Relaxed structures: FrLiMgTe2

Films of FrLiMgTe2 with (100) faces were cut to different thicknesses. Each has the bulk's composition, and bare surfaces. The in-plane lattice was held at the bulk's, and all atoms relaxed.

FrLiMgTe2 (I-4m2), relaxed in r2SCAN+D3(BJ)-ATM:
{"group": "I-4m2", "cell": {"a": 4.638, "c": 15.827}, "sites": [["Fr", "2a", 0, 0, 0], ["Li", "2c", 0, 0.5, 0.25], ["Mg", "2d", 0, 0.5, 0.75], ["Te", "4e", 0, 0, 0.3502]]}

The (100) surface of FrLiMgTe2 (I-4m2), 6.9 Å film, relaxed in HSE06:
15
Lattice="4.6675 0 0 0 15.9871 0 0 0 17.6177" pbc="T T F"
Te 2.334 2.845 6.384
Te 2.334 13.293 6.352
Fr 2.334 7.64 6.483
Li 0 3.913 6.641
Mg 0 12.124 6.852
Fr 0 0.425 8.809
Mg 2.334 4.055 8.809
Te 0 5.836 8.809
Te 0 10.138 8.809
Li 2.334 11.824 8.809
Mg 0 12.124 10.766
Li 0 3.913 10.976
Fr 2.334 7.64 11.134
Te 2.334 2.845 11.234
Te 2.334 13.293 11.266

The (100) surface of FrLiMgTe2 (I-4m2), 6.9 Å film, relaxed in PBEsol:
15
Lattice="4.6177 0 0 0 15.5895 0 0 0 17.6177" pbc="T T F"
Te 2.309 2.668 6.393
Te 2.309 13.074 6.378
Fr 2.309 7.49 6.545
Li 0 3.791 6.638
Mg 0 11.851 6.857
Fr 0 0.359 8.809
Mg 2.309 3.885 8.809
Te 0 5.685 8.809
Te 0 9.857 8.809
Li 2.309 11.59 8.809
Mg 0 11.851 10.761
Li 0 3.791 10.98
Fr 2.309 7.49 11.073
Te 2.309 2.668 11.225
Te 2.309 13.074 11.24

The (100) surface of FrLiMgTe2 (I-4m2), 6.9 Å film, relaxed in r2SCAN:
15
Lattice="4.6757 0 0 0 15.972 0 0 0 17.6177" pbc="T T F"
Te 2.338 13.298 6.341
Te 2.338 2.806 6.391
Fr 2.338 7.667 6.484
Li 0 3.888 6.626
Mg 0 12.13 6.839
Fr 0 0.382 8.809
Mg 2.338 4.04 8.809
Te 0 5.817 8.809
Te 0 10.151 8.809
Li 2.338 11.835 8.809
Mg 0 12.13 10.779
Li 0 3.888 10.992
Fr 2.338 7.667 11.134
Te 2.338 2.806 11.227
Te 2.338 13.298 11.277

The (100) surface of FrLiMgTe2 (I-4m2), 6.9 Å film, relaxed in r2SCAN+D3(BJ)-ATM:
15
Lattice="4.638 0 0 0 15.8273 0 0 0 17.6177" pbc="T T F"
Te 2.319 2.743 6.396
Te 2.319 13.216 6.352
Fr 2.319 7.612 6.483
Li 0 3.849 6.63
Mg 0 12.025 6.841
Fr 0 0.354 8.809
Mg 2.319 3.981 8.809
Te 0 5.765 8.809
Te 0 10.051 8.809
Li 2.319 11.751 8.809
Mg 0 12.025 10.777
Li 0 3.849 10.988
Fr 2.319 7.612 11.134
Te 2.319 2.743 11.222
Te 2.319 13.216 11.266

The (100) surface of FrLiMgTe2 (I-4m2), 11.5 Å film, relaxed in HSE06:
25
Lattice="4.6675 0 0 0 15.9871 0 0 0 22.2355" pbc="T T F"
Te 2.334 13.333 6.244
Te 2.334 2.675 6.387
Li 0 3.826 6.587
Fr 2.334 7.838 6.685
Mg 0 12.176 6.806
Fr 0 0.213 8.381
Mg 2.334 4.005 8.743
Te 0 5.694 8.774
Te 0 10.286 8.797
Li 2.334 11.94 8.793
Te 2.334 2.513 11.118
Li 0 4.034 11.118
Fr 2.334 7.879 11.118
Mg 0 11.964 11.118
Te 2.334 13.491 11.118
Te 0 10.286 13.438
Li 2.334 11.94 13.442
Mg 2.334 4.005 13.493
Te 0 5.694 13.461
Fr 0 0.213 13.855
Mg 0 12.176 15.429
Li 0 3.826 15.648
Fr 2.334 7.838 15.55
Te 2.334 2.675 15.848
Te 2.334 13.333 15.991

The (100) surface of FrLiMgTe2 (I-4m2), 11.5 Å film, relaxed in PBEsol:
25
Lattice="4.6177 0 0 0 15.5895 0 0 0 22.2355" pbc="T T F"
Te 2.309 13.102 6.304
Te 2.309 2.514 6.42
Li 0 3.714 6.605
Fr 2.309 7.675 6.742
Mg 0 11.887 6.834
Fr 0 0.182 8.49
Mg 2.309 3.868 8.751
Te 0 5.574 8.795
Te 0 9.994 8.827
Li 2.309 11.675 8.816
Te 2.309 2.369 11.118
Li 0 3.917 11.118
Fr 2.309 7.679 11.118
Mg 0 11.695 11.118
Te 2.309 13.248 11.118
Te 0 5.574 13.44
Te 0 9.994 13.408
Li 2.309 11.675 13.419
Mg 2.309 3.868 13.484
Fr 0 0.182 13.745
Mg 0 11.887 15.401
Fr 2.309 7.675 15.494
Li 0 3.714 15.631
Te 2.309 2.514 15.816
Te 2.309 13.102 15.931

The (100) surface of FrLiMgTe2 (I-4m2), 11.5 Å film, relaxed in r2SCAN:
25
Lattice="4.6757 0 0 0 15.972 0 0 0 22.2355" pbc="T T F"
Te 2.338 13.344 6.24
Te 2.338 2.636 6.39
Li 0 3.796 6.562
Fr 2.338 7.846 6.665
Mg 0 12.182 6.789
Fr 0 0.189 8.438
Mg 2.338 3.991 8.732
Te 0 5.679 8.764
Te 0 10.293 8.792
Li 2.338 11.945 8.786
Te 2.338 2.499 11.118
Li 0 4.028 11.118
Fr 2.338 7.88 11.118
Mg 0 11.967 11.118
Te 2.338 13.501 11.118
Te 0 10.293 13.444
Li 2.338 11.945 13.45
Mg 2.338 3.991 13.503
Te 0 5.679 13.471
Fr 0 0.189 13.797
Mg 0 12.182 15.446
Fr 2.338 7.846 15.571
Li 0 3.796 15.674
Te 2.338 2.636 15.846
Te 2.338 13.344 15.995

The (100) surface of FrLiMgTe2 (I-4m2), 11.5 Å film, relaxed in r2SCAN+D3(BJ)-ATM:
25
Lattice="4.638 0 0 0 15.8273 0 0 0 22.2355" pbc="T T F"
Te 2.319 13.257 6.268
Te 2.319 2.576 6.41
Li 0 3.756 6.582
Fr 2.319 7.784 6.671
Mg 0 12.074 6.806
Fr 0 0.17 8.495
Mg 2.319 3.941 8.743
Te 0 5.635 8.78
Te 0 10.193 8.809
Li 2.319 11.852 8.802
Te 2.319 2.45 11.118
Li 0 3.989 11.118
Fr 2.319 7.815 11.118
Mg 0 11.87 11.118
Te 2.319 13.415 11.118
Te 0 10.193 13.426
Li 2.319 11.852 13.434
Mg 2.319 3.941 13.492
Te 0 5.635 13.455
Fr 0 0.17 13.741
Mg 0 12.074 15.429
Fr 2.319 7.784 15.564
Li 0 3.756 15.653
Te 2.319 2.576 15.826
Te 2.319 13.257 15.967

The (100) surface of FrLiMgTe2 (I-4m2), 13.9 Å film, relaxed in HSE06:
30
Lattice="4.6675 0 0 0 15.9871 0 0 0 24.5444" pbc="T T F"
Te 2.334 13.205 6
Te 2.334 2.913 6.482
Mg 0 12.058 6.624
Li 0 4.002 6.844
Fr 2.334 7.689 6.754
Fr 0 0.138 7.983
Li 2.334 11.845 8.587
Te 0 10.224 8.663
Mg 2.334 4.079 8.94
Te 0 5.739 9.062
Te 2.334 13.543 10.773
Mg 0 11.982 10.927
Te 2.334 2.504 11.25
Li 0 4.05 11.33
Fr 2.334 7.939 11.464
Fr 0 15.933 13.081
Li 2.334 12.044 13.214
Te 0 10.498 13.294
Mg 2.334 3.988 13.617
Te 0 5.549 13.771
Te 2.334 13.733 15.483
Mg 0 12.072 15.604
Te 2.334 2.23 15.882
Li 0 3.851 15.957
Fr 2.334 8.132 16.562
Li 2.334 11.996 17.7
Fr 0 15.683 17.791
Mg 2.334 4.065 17.92
Te 0 10.906 18.062
Te 0 5.211 18.544

The (100) surface of FrLiMgTe2 (I-4m2), 13.9 Å film, relaxed in PBEsol:
30
Lattice="4.6177 0 0 0 15.5895 0 0 0 24.5444" pbc="T T F"
Te 2.309 13.007 6.158
Te 2.309 2.694 6.484
Mg 0 11.799 6.732
Li 0 3.852 6.786
Fr 2.309 7.567 6.791
Fr 0 0.136 8.258
Li 2.309 11.599 8.69
Te 0 9.94 8.753
Mg 2.309 3.936 8.888
Te 0 5.615 9.009
Te 2.309 13.269 10.887
Mg 0 11.684 11.017
Te 2.309 2.354 11.198
Li 0 3.928 11.259
Fr 2.309 7.746 11.38
Fr 0 15.541 13.164
Te 0 10.149 13.346
Li 2.309 11.723 13.286
Mg 2.309 3.889 13.527
Te 0 5.474 13.657
Te 2.309 13.41 15.535
Mg 0 11.731 15.657
Te 2.309 2.145 15.791
Li 0 3.804 15.855
Fr 2.309 7.93 16.286
Mg 2.309 4.005 17.813
Li 2.309 11.647 17.758
Fr 0 15.362 17.753
Te 0 10.489 18.061
Te 0 5.213 18.386

The (100) surface of FrLiMgTe2 (I-4m2), 13.9 Å film, relaxed in r2SCAN:
30
Lattice="4.6757 0 0 0 15.972 0 0 0 24.5444" pbc="T T F"
Te 2.338 13.24 6.056
Te 2.338 2.817 6.452
Li 0 3.939 6.743
Fr 2.338 7.741 6.715
Mg 0 12.087 6.654
Fr 0 0.135 8.162
Li 2.338 11.866 8.63
Te 0 10.241 8.693
Mg 2.338 4.055 8.87
Te 0 5.716 8.982
Te 2.338 13.536 10.848
Mg 0 11.971 10.986
Te 2.338 2.479 11.199
Li 0 4.035 11.26
Fr 2.338 7.945 11.394
Fr 0 15.931 13.15
Te 0 10.465 13.345
Li 2.338 12.021 13.285
Mg 2.338 3.985 13.559
Te 0 5.55 13.696
Te 2.338 13.702 15.563
Mg 0 12.041 15.675
Te 2.338 2.255 15.852
Li 0 3.88 15.914
Fr 2.338 8.121 16.382
Li 2.338 11.925 17.802
Fr 0 15.727 17.829
Mg 2.338 4.101 17.891
Te 0 10.803 18.093
Te 0 5.254 18.489

The (100) surface of FrLiMgTe2 (I-4m2), 13.9 Å film, relaxed in r2SCAN+D3(BJ)-ATM:
30
Lattice="4.638 0 0 0 15.8273 0 0 0 24.5444" pbc="T T F"
Te 2.319 13.15 6.111
Te 2.319 2.771 6.468
Fr 2.319 7.673 6.714
Mg 0 11.974 6.698
Li 0 3.908 6.764
Fr 0 0.131 8.258
Te 0 10.128 8.732
Li 2.319 11.766 8.67
Mg 2.319 4.012 8.878
Te 0 5.677 9
Te 2.319 13.436 10.873
Mg 0 11.861 11.008
Te 2.319 2.431 11.193
Li 0 3.996 11.254
Fr 2.319 7.878 11.375
Fr 0 15.791 13.169
Li 2.319 11.909 13.29
Te 0 10.344 13.351
Mg 2.319 3.948 13.537
Te 0 5.523 13.671
Te 2.319 13.591 15.545
Mg 0 11.925 15.667
Te 2.319 2.214 15.812
Li 0 3.852 15.875
Fr 2.319 8.045 16.286
Mg 2.319 4.061 17.847
Li 2.319 11.822 17.78
Fr 0 15.586 17.831
Te 0 10.685 18.076
Te 0 5.236 18.433
